Relaxed point defects in NAlSiTe2 (P3m1)

Each is one defect in a periodic cell, named by the atoms that it adds and removes. Nearby atoms may have rearranged, and its site needn't be the most stable one. Unless it was free, the lattice is the bulk crystal's, which may come from another functional.

Ge in place of one Al atom (Al9GeN10Si10Te20, charge +1), relaxed in r2SCAN+rVV10:
50
Lattice="-7.9995 6.9278 0 -5.9996 -3.4639 -9.3725 -5.9996 -3.4639 9.3725" pbc="T T T"
N -5.999 -3.448 -9.301
Ge -5.994 -3.454 -7.55
Te -9.996 -1.134 -6.301
Te -5.987 -1.139 -6.332
Te -11.981 2.305 -6.344
Te -10.023 -5.781 -2.865
Te -12.004 -2.295 -2.884
Te -8.002 -2.309 -2.878
Te -4.016 -2.314 -2.888
Te -6.017 1.149 -2.884
Te -14.006 1.16 -2.875
Te -10.011 1.154 -2.871
Si -6 3.459 -1.551
Si -14.002 -3.463 -1.547
Si -10.009 -3.464 -1.539
Si -16 -0.017 -1.544
Si -12.008 -0.008 -1.513
Si -8.007 -0.015 -1.517
Si -4.011 -0.01 -1.543
Si -14.008 3.454 -1.518
Si -10.013 3.455 -1.541
N -13.991 -3.474 0.024
N -9.995 -3.484 0.032
N -16.006 -0.017 0.027
N -3.98 0.012 0.028
N -9.978 3.478 0.03
N -6.003 3.473 0.02
N -11.99 -0.007 0.059
N -7.994 -0.012 0.055
N -13.992 3.459 0.053
Al -14.026 -3.433 1.755
Al -9.936 -3.445 1.762
Al -15.947 0.036 1.758
Al -11.976 0.008 1.794
Al -7.989 -0.008 1.792
Al -4.032 0.035 1.76
Al -9.984 3.42 1.761
Al -6.003 3.423 1.752
Al -13.975 3.472 1.788
Te -2.004 -1.158 3.037
Te -13.989 -1.155 3.08
Te -9.99 -1.175 3.089
Te -5.976 -1.155 3.081
Te -15.974 2.308 3.079
Te -11.977 2.318 3.084
Te -7.99 2.306 3.074
Te -7.988 -2.319 6.5
Te -10 1.15 6.471
Te -14.006 1.177 6.503
Si -6.014 -3.473 7.863

Ge in place of one Al atom (Al9GeN10Si10Te20, charge -1), relaxed in r2SCAN+rVV10:
50
Lattice="-7.9995 6.9278 0 -5.9996 -3.4639 -9.3725 -5.9996 -3.4639 9.3725" pbc="T T T"
Ge -13.945 3.437 -7.485
Te -10.063 -1.137 -6.398
Te -6.046 -1.089 -6.399
Te -11.967 2.276 -6.106
Te -10.014 -5.653 -3.006
Te -12.043 -2.33 -2.906
Te -4.033 -2.279 -2.858
Te -7.993 -2.205 -2.861
Te -10.073 1.112 -2.824
Te -14.146 1.113 -2.703
Te -6.044 1.335 -2.681
Si -14.036 -3.61 -1.637
Si -9.974 -3.502 -1.632
Si -16.396 -0.129 -1.645
Si -9.974 3.49 -1.601
Si -6.017 -3.442 -1.541
Si -12.068 -0.037 -1.536
Si -7.964 0.07 -1.491
Si -4.034 0.119 -1.547
Si -18.209 -0.984 -0.213
N -14.202 -3.423 -0.075
N -9.951 -3.439 -0.052
N -6.027 -3.473 0.036
N -16.599 -0.237 0.036
N -12.119 -0.059 0.041
N -4.067 0.011 0.031
N -9.954 3.451 -0.02
N -8.002 0.027 0.087
N -6.117 4.157 0.055
N -19.582 -0.136 0.17
Al -14.084 -3.454 1.642
Al -10.004 -3.427 1.67
Al -4.078 -0.013 1.748
Al -10.035 3.45 1.701
Al -6.061 3.52 1.743
Al -6.008 -3.446 1.763
Al -16.065 -0.019 1.755
Al -12.012 -0.002 1.761
Al -8.04 -0.025 1.809
Te -8.04 -4.635 2.985
Te -14.059 -1.181 2.973
Te -2.032 -1.153 3.036
Te -12.013 2.314 3.046
Te -8.026 2.335 3.01
Te -10.054 -1.182 3.075
Te -6.03 -1.169 3.109
Te -14.198 1.078 6.284
Te -9.947 1.177 6.347
Te -8.056 -2.353 6.516
Si -12.126 0.712 7.72

Ge in place of one Al atom (Al9GeN10Si10Te20, atomic moments summing to 0.4 μB), loosely relaxed in r2SCAN+rVV10:
50
Lattice="-7.9995 6.9278 0 -5.9996 -3.4639 -9.3725 -5.9996 -3.4639 9.3725" pbc="T T T"
N -13.615 3.236 -9.214
Ge -13.972 3.425 -7.491
Te -10.063 -1.104 -6.404
Te -6.056 -1.073 -6.44
Te -11.973 2.276 -6.136
Te -10.056 -5.705 -2.95
Te -12.047 -2.309 -2.924
Te -4.007 -2.257 -2.857
Te -7.993 -2.203 -2.875
Te -10.053 1.145 -2.827
Te -14.114 1.144 -2.729
Te -6.038 1.244 -2.666
Si -14.091 -3.545 -1.66
Si -6.127 3.69 -1.654
Si -10.001 -3.505 -1.64
Si -16.279 -0.006 -1.644
Si -9.937 3.509 -1.583
Si -6.011 -3.391 -1.547
Si -12.047 -0.037 -1.549
Si -8.043 0.026 -1.473
Si -3.924 0.091 -1.517
Si -18.216 -1.031 -0.2
N -14.269 -3.383 -0.097
N -9.939 -3.446 -0.063
N -6.023 -3.452 0.027
N -16.624 -0.27 0
N -12.119 -0.061 0.025
N -9.912 3.457 -0.004
N -6.079 4.13 -0.014
N -8.016 0.034 0.102
N -4.022 0.038 0.057
Al -14.095 -3.425 1.62
Al -9.999 -3.402 1.661
Al -16.076 -0.009 1.729
Al -12.016 0.016 1.748
Al -10.045 3.458 1.718
Al -6.054 3.527 1.72
Al -6.012 -3.427 1.757
Al -8.05 -0.015 1.83
Al -4.075 -0.001 1.778
Te -8.045 -4.622 2.963
Te -14.068 -1.159 2.963
Te -12.023 2.33 3.043
Te -8.016 2.36 3.009
Te -10.072 -1.173 3.08
Te -6.038 -1.163 3.125
Te -2.047 -1.153 3.077
Te -14.078 1.158 6.42
Te -10.09 1.223 6.406
Te -8.059 -2.303 6.488

Ge in place of one Al atom (Al9GeN10Si10Te20, atomic moments summing to 0.4 μB), relaxed in HSE06:
50
Lattice="-7.9995 6.9278 0 -5.9996 -3.4639 -9.3725 -5.9996 -3.4639 9.3725" pbc="T T T"
N -13.59 3.218 -9.195
Ge -13.961 3.431 -7.496
Te -6.051 -1.1 -6.466
Te -10.065 -1.103 -6.419
Te -11.979 2.293 -6.139
Te -10.01 -5.665 -2.955
Te -12.052 -2.304 -2.88
Te -7.992 -2.202 -2.85
Te -4.014 -2.264 -2.837
Te -10.071 1.135 -2.808
Te -14.124 1.135 -2.688
Te -6.046 1.258 -2.655
Si -14.089 -3.555 -1.659
Si -6.13 3.692 -1.652
Si -9.999 -3.504 -1.635
Si -16.294 -0.015 -1.645
Si -9.951 3.5 -1.582
Si -6.017 -3.394 -1.531
Si -12.053 -0.037 -1.53
Si -8.046 0.035 -1.478
Si -3.945 0.093 -1.522
Si -18.21 -1.039 -0.203
N -9.94 -3.458 -0.064
N -14.252 -3.386 -0.103
N -6.019 -3.443 0.037
N -16.624 -0.274 -0.005
N -12.104 -0.049 0.038
N -4.024 0.034 0.046
N -9.932 3.457 -0.01
N -6.082 4.13 -0.016
N -8.021 0.035 0.091
Al -14.094 -3.425 1.609
Al -9.991 -3.404 1.655
Al -16.079 -0.011 1.723
Al -10.041 3.462 1.707
Al -6.058 3.539 1.719
Al -6.005 -3.428 1.761
Al -12.012 0.017 1.754
Al -8.046 -0.01 1.812
Al -4.069 0.009 1.762
Te -14.073 -1.155 2.948
Te -8.044 -4.64 2.955
Te -2.02 -1.133 3.039
Te -12.018 2.329 3.04
Te -8.014 2.361 2.997
Te -10.068 -1.171 3.07
Te -6.028 -1.15 3.102
Te -14.089 1.11 6.421
Te -10.09 1.221 6.433
Te -8.104 -2.286 6.488

Ge in place of one Al atom (Al9GeN10Si10Te20, charge -1), relaxed in HSE06:
50
Lattice="-7.9995 6.9278 0 -5.9996 -3.4639 -9.3725 -5.9996 -3.4639 9.3725" pbc="T T T"
Ge -13.942 3.453 -7.463
Te -10.061 -1.13 -6.424
Te -6.043 -1.092 -6.403
Te -11.969 2.283 -6.116
Te -10.006 -5.648 -2.995
Te -12.043 -2.338 -2.873
Te -4.029 -2.296 -2.83
Te -7.991 -2.218 -2.832
Te -10.07 1.1 -2.8
Te -14.15 1.103 -2.675
Te -6.055 1.298 -2.673
Si -14.033 -3.62 -1.639
Si -9.966 -3.51 -1.626
Si -16.403 -0.129 -1.648
Si -4.057 0.114 -1.552
Si -9.983 3.468 -1.594
Si -6.017 -3.452 -1.538
Si -12.069 -0.038 -1.534
Si -7.96 0.059 -1.493
Si -18.219 -0.969 -0.184
N -9.952 -3.468 -0.052
N -14.188 -3.421 -0.085
N -6.016 -3.47 0.034
N -16.61 -0.23 0.027
N -12.099 -0.048 0.037
N -4.062 0.009 0.02
N -9.952 3.453 -0.02
N -8.006 0.008 0.079
N -6.125 4.177 0.05
N -19.585 -0.127 0.202
Al -14.078 -3.453 1.628
Al -10.003 -3.426 1.664
Al -16.066 -0.01 1.741
Al -4.071 -0.006 1.731
Al -10.028 3.454 1.696
Al -6.063 3.53 1.731
Al -6.003 -3.441 1.754
Al -12.006 0.004 1.752
Al -8.035 -0.023 1.795
Te -14.062 -1.176 2.946
Te -8.04 -4.632 2.964
Te -2.021 -1.143 3.022
Te -12.011 2.32 3.037
Te -8.017 2.34 3.001
Te -10.05 -1.181 3.063
Te -6.021 -1.166 3.094
Te -14.204 1.027 6.287
Te -9.955 1.182 6.38
Te -8.093 -2.342 6.519
Si -12.141 0.78 7.722

Ge in place of one Al atom (Al9GeN10Si10Te20, charge +1), relaxed in HSE06:
50
Lattice="-7.9995 6.9278 0 -5.9996 -3.4639 -9.3725 -5.9996 -3.4639 9.3725" pbc="T T T"
N -5.998 -3.451 -9.299
Ge -5.992 -3.457 -7.555
Te -5.99 -1.142 -6.363
Te -11.984 2.315 -6.364
Te -9.996 -1.132 -6.317
Te -12 -2.305 -2.863
Te -8.003 -2.312 -2.851
Te -4.014 -2.313 -2.855
Te -6.015 1.143 -2.863
Te -13.998 1.157 -2.851
Te -10.026 -5.786 -2.836
Te -10.009 1.148 -2.849
Si -14.003 -3.466 -1.545
Si -10.009 -3.468 -1.534
Si -16.003 -0.013 -1.54
Si -12.009 -0.006 -1.512
Si -8.006 -0.014 -1.514
Si -4.012 -0.009 -1.538
Si -14.01 3.454 -1.516
Si -10.016 3.457 -1.536
Si -6.002 3.46 -1.548
N -13.986 -3.484 0.019
N -9.991 -3.494 0.029
N -16.011 -0.011 0.024
N -3.975 0.007 0.026
N -13.992 3.459 0.048
N -9.982 3.487 0.027
N -6.007 3.479 0.016
N -11.993 -0.001 0.052
N -7.99 -0.018 0.05
Al -14.027 -3.435 1.745
Al -6.007 3.426 1.743
Al -9.933 -3.445 1.755
Al -15.946 0.036 1.75
Al -11.977 0.012 1.784
Al -7.986 -0.011 1.783
Al -4.035 0.034 1.753
Al -9.984 3.42 1.754
Al -13.973 3.474 1.779
Te -2 -1.149 3.014
Te -13.991 -1.154 3.065
Te -9.993 -1.169 3.074
Te -5.978 -1.149 3.072
Te -15.974 2.313 3.064
Te -11.98 2.325 3.071
Te -7.989 2.308 3.059
Te -7.987 -2.326 6.527
Te -14.007 1.175 6.529
Te -10.003 1.152 6.494
Si -6.015 -3.471 7.872
